Relaxed structures from a DFT study of the reaction RuCp2 → Ru(C5H5)* + C5H5* (dissociative adsorption) on bare Ir(111)

They can include metastable forms and reference structures, such as a clean host or a free molecule. Learned potentials proposed many of the starting structures, and made any amorphous part.

A slab (C10H10Ir64Ru), relaxed in r2SCAN+rVV10 with the first 32 atoms held:
85
Lattice="10.8437 0 0 -5.4218 9.3909 0 0 0 25" pbc="T T F"
Ir 0 1.565 6
Ir 2.711 1.565 6
Ir 5.422 1.565 6
Ir 8.133 1.565 6
Ir -1.355 3.913 6
Ir 1.355 3.913 6
Ir 4.066 3.913 6
Ir 6.777 3.913 6
Ir -2.711 6.261 6
Ir 0 6.261 6
Ir 2.711 6.261 6
Ir 5.422 6.261 6
Ir -4.066 8.608 6
Ir -1.355 8.608 6
Ir 1.355 8.608 6
Ir 4.066 8.608 6
Ir 1.355 0.783 8.213
Ir 4.066 0.783 8.213
Ir 6.777 0.783 8.213
Ir 9.488 0.783 8.213
Ir 0 3.13 8.213
Ir 2.711 3.13 8.213
Ir 5.422 3.13 8.213
Ir 8.133 3.13 8.213
Ir -1.356 5.478 8.213
Ir 1.355 5.478 8.213
Ir 4.066 5.478 8.213
Ir 6.777 5.478 8.213
Ir -2.711 7.826 8.213
Ir 0 7.826 8.213
Ir 2.711 7.826 8.213
Ir 5.422 7.826 8.213
Ir 2.709 0.002 10.394
Ir 5.42 0.001 10.392
Ir 8.13 0.002 10.392
Ir 10.841 0.002 10.395
Ir 1.352 2.35 10.397
Ir 4.064 2.348 10.394
Ir 6.775 2.35 10.389
Ir 9.486 2.348 10.395
Ir -0.001 4.697 10.395
Ir 2.708 4.697 10.395
Ir 5.421 4.698 10.388
Ir 8.129 4.698 10.389
Ir -1.359 7.045 10.389
Ir 1.353 7.045 10.392
Ir 4.065 7.044 10.389
Ir 6.775 7.043 10.388
Ir -0.005 1.559 12.577
Ir 2.718 1.56 12.571
Ir 5.426 1.564 12.569
Ir 8.129 1.564 12.568
Ir -1.363 3.917 12.563
Ir 1.358 3.92 12.578
Ir 4.075 3.916 12.564
Ir 6.778 3.912 12.569
Ir -2.71 6.26 12.569
Ir -0.001 6.266 12.568
Ir 2.713 6.266 12.568
Ir 5.423 6.26 12.569
Ir -4.065 8.6 12.564
Ir -1.352 8.605 12.569
Ir 1.356 8.608 12.572
Ir 4.064 8.604 12.568
C 0.36 1.603 15.543
C 0.176 3.025 15.53
H -0.771 3.543 15.487
C 1.473 3.64 15.519
H 1.673 4.701 15.525
H 2.23 0.364 15.616
H -0.424 0.862 15.562
C 1.77 1.34 15.593
C 2.456 2.597 15.581
H 3.527 2.737 15.592
Ru 1.209 2.481 17.364
C 0.143 3.16 19.139
H -0.772 3.73 19.11
H 1.727 4.743 19.132
H 2.036 0.392 19.222
H -0.58 1.041 19.16
C 1.632 1.392 19.199
C 0.246 1.736 19.169
C 2.387 2.605 19.191
H 3.463 2.683 19.204
C 1.467 3.696 19.154

A slab (C10H10Ir64Ru), relaxed in r2SCAN+rVV10 with the first 32 atoms held:
85
Lattice="10.8437 0 0 -5.4218 9.3909 0 0 0 25" pbc="T T F"
Ir 0 1.565 6
Ir 2.711 1.565 6
Ir 5.422 1.565 6
Ir 8.133 1.565 6
Ir -1.355 3.913 6
Ir 1.355 3.913 6
Ir 4.066 3.913 6
Ir 6.777 3.913 6
Ir -2.711 6.261 6
Ir 0 6.261 6
Ir 2.711 6.261 6
Ir 5.422 6.261 6
Ir -4.066 8.608 6
Ir -1.355 8.608 6
Ir 1.355 8.608 6
Ir 4.066 8.608 6
Ir 1.355 0.783 8.213
Ir 4.066 0.783 8.213
Ir 6.777 0.783 8.213
Ir 9.488 0.783 8.213
Ir 0 3.13 8.213
Ir 2.711 3.13 8.213
Ir 5.422 3.13 8.213
Ir 8.133 3.13 8.213
Ir -1.356 5.478 8.213
Ir 1.355 5.478 8.213
Ir 4.066 5.478 8.213
Ir 6.777 5.478 8.213
Ir -2.711 7.826 8.213
Ir 0 7.826 8.213
Ir 2.711 7.826 8.213
Ir 5.422 7.826 8.213
Ir -0.005 0.021 10.415
Ir 2.707 0.012 10.399
Ir 5.417 0.003 10.387
Ir 8.134 0.003 10.386
Ir -1.345 2.343 10.402
Ir 4.054 2.345 10.399
Ir 6.776 2.348 10.383
Ir 1.351 2.35 10.412
Ir -2.707 4.693 10.383
Ir 0.009 4.689 10.402
Ir 2.69 4.689 10.415
Ir 5.411 4.695 10.378
Ir -1.356 7.044 10.383
Ir 1.353 7.041 10.386
Ir 4.062 7.046 10.386
Ir -4.071 7.053 10.378
Ir -1.397 3.937 12.535
Ir 4.111 3.934 12.546
Ir -4.062 8.558 12.546
Ir 2.738 1.55 12.607
Ir 5.438 1.56 12.564
Ir 8.107 1.555 12.558
Ir 6.778 3.915 12.563
Ir -2.712 6.259 12.563
Ir -0.004 6.288 12.558
Ir 2.716 6.285 12.566
Ir 5.428 6.257 12.563
Ir -1.342 8.597 12.564
Ir 1.354 8.609 12.571
Ir 4.047 8.592 12.566
Ir -0.018 1.541 12.705
Ir 1.367 3.94 12.705
C 0.855 1.259 14.795
C 2.219 1.85 14.758
C 2.044 3.326 14.798
C -0.128 2.351 14.867
C 0.607 3.627 14.866
H 0.66 0.23 15.057
H -1.168 2.255 15.136
H 2.836 4.013 15.059
H 0.167 4.575 15.136
H 3.083 1.352 15.19
Ru 1.179 2.446 16.686
H 9.866 1.644 18.424
C 0.411 3.401 18.45
H -0.262 4.244 18.433
H 1.272 0.153 18.46
C 1.225 1.231 18.462
H 3.383 1.839 18.466
C 0.032 2.023 18.451
C 2.342 2.125 18.474
C 1.843 3.463 18.461
H 2.439 4.362 18.452

A slab (C10H10Ir64Ru), relaxed in r2SCAN+rVV10 with the first 32 atoms held:
85
Lattice="10.8437 0 0 -5.4218 9.3909 0 0 0 25" pbc="T T F"
Ir 0 1.565 6
Ir 2.711 1.565 6
Ir 5.422 1.565 6
Ir 8.133 1.565 6
Ir -1.355 3.913 6
Ir 1.355 3.913 6
Ir 4.066 3.913 6
Ir 6.777 3.913 6
Ir -2.711 6.261 6
Ir 0 6.261 6
Ir 2.711 6.261 6
Ir 5.422 6.261 6
Ir -4.066 8.608 6
Ir -1.355 8.608 6
Ir 1.355 8.608 6
Ir 4.066 8.608 6
Ir 1.355 0.783 8.213
Ir 4.066 0.783 8.213
Ir 6.777 0.783 8.213
Ir 9.488 0.783 8.213
Ir 0 3.13 8.213
Ir 2.711 3.13 8.213
Ir 5.422 3.13 8.213
Ir 8.133 3.13 8.213
Ir -1.356 5.478 8.213
Ir 1.355 5.478 8.213
Ir 4.066 5.478 8.213
Ir 6.777 5.478 8.213
Ir -2.711 7.826 8.213
Ir 0 7.826 8.213
Ir 2.711 7.826 8.213
Ir 5.422 7.826 8.213
Ir 0.004 0.004 10.39
Ir 2.708 0.016 10.407
Ir 5.413 0.008 10.391
Ir 8.131 0.002 10.388
Ir -1.353 2.35 10.391
Ir 1.368 2.345 10.406
Ir 4.056 2.351 10.417
Ir 6.769 2.351 10.389
Ir 0.004 4.691 10.395
Ir 2.713 4.689 10.395
Ir 5.417 4.692 10.395
Ir 8.126 4.698 10.39
Ir -4.066 7.049 10.393
Ir 1.353 7.042 10.388
Ir 4.065 7.041 10.388
Ir -1.361 7.051 10.391
Ir -0.017 1.561 12.56
Ir 5.452 1.554 12.558
Ir 8.136 1.566 12.569
Ir -1.36 3.915 12.57
Ir 1.337 3.928 12.563
Ir 4.067 3.919 12.64
Ir 6.786 3.912 12.569
Ir -2.709 6.258 12.569
Ir -0.001 6.261 12.569
Ir 2.71 6.272 12.558
Ir 5.426 6.27 12.564
Ir -4.077 8.596 12.567
Ir -1.347 8.594 12.563
Ir 1.358 8.603 12.568
Ir 4.063 8.609 12.568
Ir 2.707 1.559 12.714
H 3.957 3.704 14.349
C 2.758 1.627 14.708
H 4.851 0.984 15.227
H 5.334 5.46 15.163
H 2.73 6.15 15.233
H 0.731 2.397 15.262
C 3.878 1.311 15.57
C 1.704 2.053 15.584
C 4.652 5.262 15.98
C 3.266 5.624 16.014
Ru 3.399 3.403 16.139
C 3.464 1.393 16.928
C 2.114 1.866 16.937
C 4.969 4.572 17.175
C 2.725 5.169 17.243
H 5.934 4.167 17.438
H 1.703 5.286 17.569
H 4.064 1.15 17.792
H 1.509 2.051 17.813
C 3.775 4.507 17.96
H 3.679 4.031 18.925

A slab (C10H10Ir64Ru), relaxed in r2SCAN+rVV10 with the first 32 atoms held:
85
Lattice="10.8437 0 0 -5.4218 9.3909 0 0 0 25" pbc="T T F"
Ir 0 1.565 6
Ir 2.711 1.565 6
Ir 5.422 1.565 6
Ir 8.133 1.565 6
Ir -1.356 3.913 6
Ir 1.356 3.913 6
Ir 4.066 3.913 6
Ir 6.777 3.913 6
Ir -2.711 6.261 6
Ir 0 6.261 6
Ir 2.711 6.261 6
Ir 5.422 6.261 6
Ir -4.066 8.608 6
Ir -1.356 8.608 6
Ir 1.356 8.608 6
Ir 4.066 8.608 6
Ir 1.356 0.783 8.214
Ir 4.066 0.783 8.214
Ir 6.777 0.783 8.214
Ir 9.488 0.783 8.214
Ir 0 3.13 8.214
Ir 2.711 3.13 8.214
Ir 5.422 3.13 8.214
Ir 8.133 3.13 8.214
Ir -1.356 5.478 8.214
Ir 1.356 5.478 8.214
Ir 4.066 5.478 8.214
Ir 6.777 5.478 8.214
Ir -2.711 7.826 8.214
Ir 0 7.826 8.214
Ir 2.711 7.826 8.214
Ir 5.422 7.826 8.214
Ir 2.709 0.002 10.396
Ir 5.419 0.001 10.393
Ir 8.13 0.002 10.393
Ir 10.841 0.003 10.394
Ir 1.355 2.349 10.397
Ir 4.064 2.348 10.396
Ir 9.486 2.349 10.394
Ir 6.775 2.35 10.389
Ir -0.002 4.697 10.395
Ir 2.707 4.697 10.395
Ir 5.42 4.698 10.389
Ir 8.128 4.698 10.388
Ir -1.359 7.044 10.389
Ir 1.353 7.045 10.393
Ir 4.064 7.045 10.39
Ir 6.774 7.043 10.389
Ir -0.007 1.563 12.572
Ir 2.718 1.561 12.579
Ir 5.428 1.564 12.568
Ir 8.129 1.565 12.569
Ir -1.362 3.917 12.564
Ir 1.354 3.92 12.574
Ir 4.074 3.917 12.564
Ir 6.778 3.913 12.569
Ir -2.71 6.26 12.569
Ir -0.001 6.264 12.569
Ir 2.712 6.265 12.57
Ir 5.422 6.261 12.57
Ir -4.067 8.6 12.564
Ir -1.351 8.604 12.568
Ir 1.356 8.608 12.572
Ir 4.064 8.605 12.57
H 3.415 1.123 15.529
C 2.494 1.687 15.522
H 3.202 3.818 15.524
H 0.918 0.088 15.56
C 1.169 1.139 15.57
H -0.838 2.145 15.605
C 0.238 2.228 15.58
C 2.381 3.117 15.551
C 0.987 3.451 15.565
H 0.572 4.448 15.585
Ru 1.49 2.321 17.368
H 3.463 1.099 19.136
H 3.288 3.789 19.141
H 0.96 0.098 19.183
C 1.225 1.144 19.181
C 2.551 1.674 19.158
H -0.765 2.173 19.211
C 0.312 2.243 19.197
C 2.458 3.099 19.157
C 1.073 3.45 19.183
H 0.673 4.452 19.184

A slab (C10H10Ir64Ru), relaxed in r2SCAN+rVV10 with the first 32 atoms held:
85
Lattice="10.8437 0 0 -5.4218 9.3909 0 0 0 25" pbc="T T F"
Ir 0 1.565 6
Ir 2.711 1.565 6
Ir 5.422 1.565 6
Ir 8.133 1.565 6
Ir -1.355 3.913 6
Ir 1.355 3.913 6
Ir 4.066 3.913 6
Ir 6.777 3.913 6
Ir -2.711 6.261 6
Ir 0 6.261 6
Ir 2.711 6.261 6
Ir 5.422 6.261 6
Ir -4.066 8.608 6
Ir -1.355 8.608 6
Ir 1.355 8.608 6
Ir 4.066 8.608 6
Ir 1.355 0.783 8.213
Ir 4.066 0.783 8.213
Ir 6.777 0.783 8.213
Ir 9.488 0.783 8.213
Ir 0 3.13 8.213
Ir 2.711 3.13 8.213
Ir 5.422 3.13 8.213
Ir 8.133 3.13 8.213
Ir -1.356 5.478 8.213
Ir 1.355 5.478 8.213
Ir 4.066 5.478 8.213
Ir 6.777 5.478 8.213
Ir -2.711 7.826 8.213
Ir 0 7.826 8.213
Ir 2.711 7.826 8.213
Ir 5.422 7.826 8.213
Ir 0.009 0.006 10.392
Ir 2.708 0.001 10.415
Ir 8.129 0.003 10.387
Ir 4.05 2.334 10.4
Ir 6.762 2.342 10.382
Ir -1.34 2.355 10.392
Ir 1.361 2.351 10.423
Ir -2.699 4.712 10.395
Ir -0.002 4.697 10.392
Ir 2.697 4.693 10.395
Ir 5.419 4.695 10.387
Ir 1.344 7.037 10.393
Ir 4.062 7.044 10.38
Ir -4.059 7.054 10.391
Ir -1.352 7.052 10.422
Ir -0.022 9.388 10.401
Ir -0.034 1.564 12.549
Ir 5.459 1.588 12.542
Ir -2.73 6.232 12.55
Ir 8.131 1.564 12.564
Ir -1.44 3.864 12.637
Ir 1.437 3.892 12.613
Ir 4.074 3.936 12.561
Ir 6.775 3.912 12.564
Ir 0.023 6.345 12.615
Ir 2.736 6.276 12.564
Ir 5.41 6.254 12.564
Ir -4.105 8.587 12.626
Ir 1.379 8.604 12.561
Ir 4.056 8.601 12.563
Ir 2.711 1.582 12.757
Ir -1.342 8.598 12.756
Ru 0.007 4.712 14.485
C 1.995 0.945 14.743
C -2.253 8.293 14.741
C -3.624 8.863 14.664
C 3.392 1.248 14.798
C -1.288 9.349 14.797
H 1.21 1.599 15.098
H -2.082 7.285 15.096
H 3.82 2.147 15.224
H -0.295 9.264 15.222
H -4.396 8.418 15.288
H 2.129 5.97 16.096
H 1.922 3.301 16.24
C 1.216 5.413 16.241
C 1.099 3.996 16.295
C -0.094 5.962 16.329
H -0.333 7.013 16.309
C -0.282 3.667 16.442
H -0.703 2.674 16.491
C -1.022 4.883 16.46
H -2.096 4.966 16.528

A slab (C10H10Ir64Ru), relaxed in r2SCAN+rVV10 with the first 32 atoms held:
85
Lattice="10.8437 0 0 -5.4218 9.3909 0 0 0 25" pbc="T T F"
Ir 0 1.565 6
Ir 2.711 1.565 6
Ir 5.422 1.565 6
Ir 8.133 1.565 6
Ir -1.355 3.913 6
Ir 1.355 3.913 6
Ir 4.066 3.913 6
Ir 6.777 3.913 6
Ir -2.711 6.261 6
Ir 0 6.261 6
Ir 2.711 6.261 6
Ir 5.422 6.261 6
Ir -4.066 8.608 6
Ir -1.355 8.608 6
Ir 1.355 8.608 6
Ir 4.066 8.608 6
Ir 1.355 0.783 8.213
Ir 4.066 0.783 8.213
Ir 6.777 0.783 8.213
Ir 9.488 0.783 8.213
Ir 0 3.13 8.213
Ir 2.711 3.13 8.213
Ir 5.422 3.13 8.213
Ir 8.133 3.13 8.213
Ir -1.356 5.478 8.213
Ir 1.355 5.478 8.213
Ir 4.066 5.478 8.213
Ir 6.777 5.478 8.213
Ir -2.711 7.826 8.213
Ir 0 7.826 8.213
Ir 2.711 7.826 8.213
Ir 5.422 7.826 8.213
Ir 2.707 0.009 10.395
Ir 1.355 2.357 10.401
Ir 4.068 2.367 10.405
Ir 6.774 2.367 10.41
Ir 9.48 2.351 10.386
Ir -0.007 4.696 10.397
Ir 2.722 4.693 10.398
Ir 5.439 4.709 10.416
Ir 8.124 4.707 10.406
Ir -1.375 7.035 10.394
Ir 1.352 7.034 10.393
Ir 4.057 7.036 10.408
Ir 6.768 7.034 10.403
Ir -0.005 9.388 10.392
Ir 2.704 9.386 10.383
Ir 5.418 9.388 10.39
Ir -1.327 3.89 12.55
Ir 2.71 1.549 12.579
Ir 5.414 1.517 12.555
Ir 8.14 1.535 12.561
Ir -0.007 1.562 12.57
Ir 1.362 3.921 12.597
Ir 4.062 3.899 12.591
Ir -0.029 6.265 12.557
Ir 2.693 6.282 12.628
Ir 5.413 6.3 12.606
Ir -4.066 8.643 12.562
Ir -1.364 8.596 12.568
Ir 1.354 8.593 12.569
Ir 4.056 8.623 12.565
Ir 6.775 3.833 12.733
Ir -2.736 6.273 12.681
C 7.441 4.417 14.732
Ru 2.964 4.504 14.74
C 7.296 5.889 14.651
C 5.794 6.119 14.664
C 6.162 3.793 14.837
H 8.368 3.943 15.036
H -0.004 4.303 15.121
H 6.049 2.777 15.198
C 5.134 4.838 15.16
H 5.468 7.032 15.161
H -2.93 6.499 15.314
H 1.153 6.67 15.629
C 0.909 4.454 15.675
C 1.518 5.707 15.954
H 1.583 2.363 16.097
C 1.754 3.424 16.195
H 5.093 4.877 16.258
C 2.71 5.468 16.695
C 2.852 4.05 16.856
H 3.386 6.228 17.053
H 3.651 3.54 17.372

A slab (C10H10Ir64Ru), relaxed in r2SCAN+rVV10 with the first 32 atoms held:
85
Lattice="10.8437 0 0 -5.4218 9.3909 0 0 0 25" pbc="T T F"
Ir 0 1.565 6
Ir 2.711 1.565 6
Ir 5.422 1.565 6
Ir 8.133 1.565 6
Ir -1.355 3.913 6
Ir 1.355 3.913 6
Ir 4.066 3.913 6
Ir 6.777 3.913 6
Ir -2.711 6.261 6
Ir 0 6.261 6
Ir 2.711 6.261 6
Ir 5.422 6.261 6
Ir -4.066 8.608 6
Ir -1.355 8.608 6
Ir 1.355 8.608 6
Ir 4.066 8.608 6
Ir 1.355 0.783 8.213
Ir 4.066 0.783 8.213
Ir 6.777 0.783 8.213
Ir 9.488 0.783 8.213
Ir 0 3.13 8.213
Ir 2.711 3.13 8.213
Ir 5.422 3.13 8.213
Ir 8.133 3.13 8.213
Ir -1.356 5.478 8.213
Ir 1.355 5.478 8.213
Ir 4.066 5.478 8.213
Ir 6.777 5.478 8.213
Ir -2.711 7.826 8.213
Ir 0 7.826 8.213
Ir 2.711 7.826 8.213
Ir 5.422 7.826 8.213
Ir 5.417 0.001 10.387
Ir 4.07 2.348 10.377
Ir 1.356 2.353 10.389
Ir 6.776 2.369 10.413
Ir 9.48 2.352 10.385
Ir -0.006 4.687 10.401
Ir 2.73 4.693 10.396
Ir 8.118 4.71 10.401
Ir -1.371 7.038 10.393
Ir 1.348 7.042 10.375
Ir 4.071 7.032 10.407
Ir 6.763 7.03 10.405
Ir -2.715 9.387 10.389
Ir 2.711 9.388 10.385
Ir 5.42 9.383 10.388
Ir 5.426 4.702 10.465
Ir 0.002 6.269 12.542
Ir 5.404 1.543 12.556
Ir 8.145 1.527 12.559
Ir 0.002 1.561 12.568
Ir 2.711 1.562 12.564
Ir -1.322 3.898 12.556
Ir 1.362 3.904 12.572
Ir 4.061 3.885 12.646
Ir -2.72 6.281 12.617
Ir 2.703 6.289 12.569
Ir -4.066 8.641 12.561
Ir -1.35 8.611 12.563
Ir 1.353 8.601 12.555
Ir 4.073 8.627 12.571
Ir 6.795 3.844 12.756
Ir 5.395 6.292 12.809
C -3.173 5.891 14.633
C 7.737 4.406 14.67
Ru 3.506 5.24 14.746
C 6.203 6.201 14.807
C 6.432 3.849 14.88
H -2.185 3.878 14.916
H 0.584 5.982 15.026
H 6.288 2.844 15.26
C 5.544 4.964 15.341
H -2.464 6.437 15.259
H 5.976 7.135 15.317
H 1.33 3.467 15.642
C 1.442 5.706 15.625
C 1.841 4.371 15.94
H 2.363 7.684 16.076
C 2.377 6.61 16.188
H 5.53 4.931 16.436
C 3.015 4.455 16.739
C 3.344 5.844 16.883
H 3.56 3.618 17.146
H 4.185 6.248 17.426

A slab (C10H10Ir64Ru), relaxed in r2SCAN+rVV10 with the first 32 atoms held:
85
Lattice="10.8437 0 0 -5.4218 9.3909 0 0 0 25" pbc="T T F"
Ir 0 1.565 6
Ir 2.711 1.565 6
Ir 5.422 1.565 6
Ir 8.133 1.565 6
Ir -1.355 3.913 6
Ir 1.355 3.913 6
Ir 4.066 3.913 6
Ir 6.777 3.913 6
Ir -2.711 6.261 6
Ir 0 6.261 6
Ir 2.711 6.261 6
Ir 5.422 6.261 6
Ir -4.066 8.608 6
Ir -1.355 8.608 6
Ir 1.355 8.608 6
Ir 4.066 8.608 6
Ir 1.355 0.783 8.213
Ir 4.066 0.783 8.213
Ir 6.777 0.783 8.213
Ir 9.488 0.783 8.213
Ir 0 3.13 8.213
Ir 2.711 3.13 8.213
Ir 5.422 3.13 8.213
Ir 8.133 3.13 8.213
Ir -1.356 5.478 8.213
Ir 1.355 5.478 8.213
Ir 4.066 5.478 8.213
Ir 6.777 5.478 8.213
Ir -2.711 7.826 8.213
Ir 0 7.826 8.213
Ir 2.711 7.826 8.213
Ir 5.422 7.826 8.213
Ir 5.417 0.002 10.387
Ir 4.069 2.347 10.378
Ir 1.355 2.354 10.39
Ir 6.776 2.369 10.414
Ir 9.479 2.353 10.384
Ir -0.006 4.688 10.402
Ir 2.73 4.694 10.395
Ir 8.118 4.71 10.401
Ir -1.371 7.038 10.393
Ir 1.349 7.041 10.376
Ir 4.07 7.033 10.406
Ir 6.763 7.031 10.405
Ir -2.716 9.387 10.389
Ir 2.71 9.388 10.385
Ir 5.421 9.384 10.388
Ir 5.425 4.701 10.463
Ir 0.001 6.272 12.542
Ir 5.404 1.544 12.556
Ir 8.145 1.528 12.559
Ir 0.002 1.562 12.568
Ir 2.709 1.563 12.562
Ir -1.322 3.898 12.555
Ir 1.365 3.907 12.572
Ir 4.067 3.88 12.644
Ir -2.721 6.281 12.615
Ir 2.703 6.294 12.575
Ir -4.066 8.642 12.561
Ir -1.35 8.613 12.564
Ir 1.353 8.601 12.556
Ir 4.074 8.629 12.57
Ir 6.797 3.846 12.76
Ir 5.39 6.292 12.812
C -3.175 5.9 14.633
C 7.736 4.416 14.675
Ru 3.494 5.204 14.738
C 6.2 6.209 14.804
H -2.185 3.89 14.92
C 6.432 3.858 14.886
H 0.534 5.743 15.022
H 6.289 2.854 15.269
C 5.541 4.974 15.339
H -2.468 6.451 15.256
H 5.97 7.144 15.312
C 1.412 5.554 15.625
H 1.459 3.315 15.721
C 1.905 4.262 15.987
H 2.193 7.607 15.997
C 2.284 6.542 16.148
H 5.518 4.951 16.435
C 3.071 4.459 16.773
C 3.309 5.872 16.861
H 3.677 3.678 17.202
H 4.125 6.351 17.38

A slab (C10H10Ir64Ru), relaxed in r2SCAN+rVV10 with the first 32 atoms held:
85
Lattice="10.8437 0 0 -5.4218 9.3909 0 0 0 25" pbc="T T F"
Ir 0 1.565 6
Ir 2.711 1.565 6
Ir 5.422 1.565 6
Ir 8.133 1.565 6
Ir -1.356 3.913 6
Ir 1.356 3.913 6
Ir 4.066 3.913 6
Ir 6.777 3.913 6
Ir -2.711 6.261 6
Ir 0 6.261 6
Ir 2.711 6.261 6
Ir 5.422 6.261 6
Ir -4.066 8.608 6
Ir -1.356 8.608 6
Ir 1.356 8.608 6
Ir 4.066 8.608 6
Ir 1.356 0.783 8.214
Ir 4.066 0.783 8.214
Ir 6.777 0.783 8.214
Ir 9.488 0.783 8.214
Ir 0 3.13 8.214
Ir 2.711 3.13 8.214
Ir 5.422 3.13 8.214
Ir 8.133 3.13 8.214
Ir -1.356 5.478 8.214
Ir 1.356 5.478 8.214
Ir 4.066 5.478 8.214
Ir 6.777 5.478 8.214
Ir -2.711 7.826 8.214
Ir 0 7.826 8.214
Ir 2.711 7.826 8.214
Ir 5.422 7.826 8.214
Ir 2.708 0 10.389
Ir 5.419 0.001 10.39
Ir 8.13 0.002 10.393
Ir 10.842 0.001 10.389
Ir 6.775 2.349 10.393
Ir 9.486 2.349 10.393
Ir 1.352 2.35 10.396
Ir 4.065 2.35 10.395
Ir -0.002 4.696 10.395
Ir 2.707 4.696 10.398
Ir 5.419 4.696 10.395
Ir 8.13 4.698 10.389
Ir -4.067 7.046 10.388
Ir -1.359 7.046 10.388
Ir 1.354 7.045 10.395
Ir 4.063 7.045 10.395
Ir -0.003 1.561 12.569
Ir 2.712 1.557 12.564
Ir 5.426 1.562 12.569
Ir 8.134 1.565 12.572
Ir -1.36 3.912 12.568
Ir 1.35 3.909 12.579
Ir 4.074 3.911 12.575
Ir 6.782 3.912 12.569
Ir -2.71 6.26 12.569
Ir -0.007 6.265 12.564
Ir 2.713 6.267 12.574
Ir 5.429 6.264 12.564
Ir -4.066 8.608 12.57
Ir -1.354 8.608 12.57
Ir 1.355 8.612 12.569
Ir 4.068 8.612 12.569
H 3.092 2.387 15.545
H 0.62 3.48 15.531
C 1.553 4.022 15.525
H 0.895 6.169 15.545
C 2.865 3.443 15.565
H 4.896 4.403 15.599
C 3.822 4.51 15.577
C 1.7 5.449 15.564
C 3.101 5.751 15.576
H 3.539 6.738 15.599
Ru 2.579 4.618 17.372
H 0.562 3.467 19.138
H 3.018 2.357 19.166
C 2.8 3.413 19.172
C 1.498 4.002 19.16
H 4.833 4.352 19.205
C 3.761 4.47 19.195
C 1.654 5.422 19.172
C 3.053 5.711 19.195
H 0.856 6.147 19.166
H 3.498 6.694 19.206
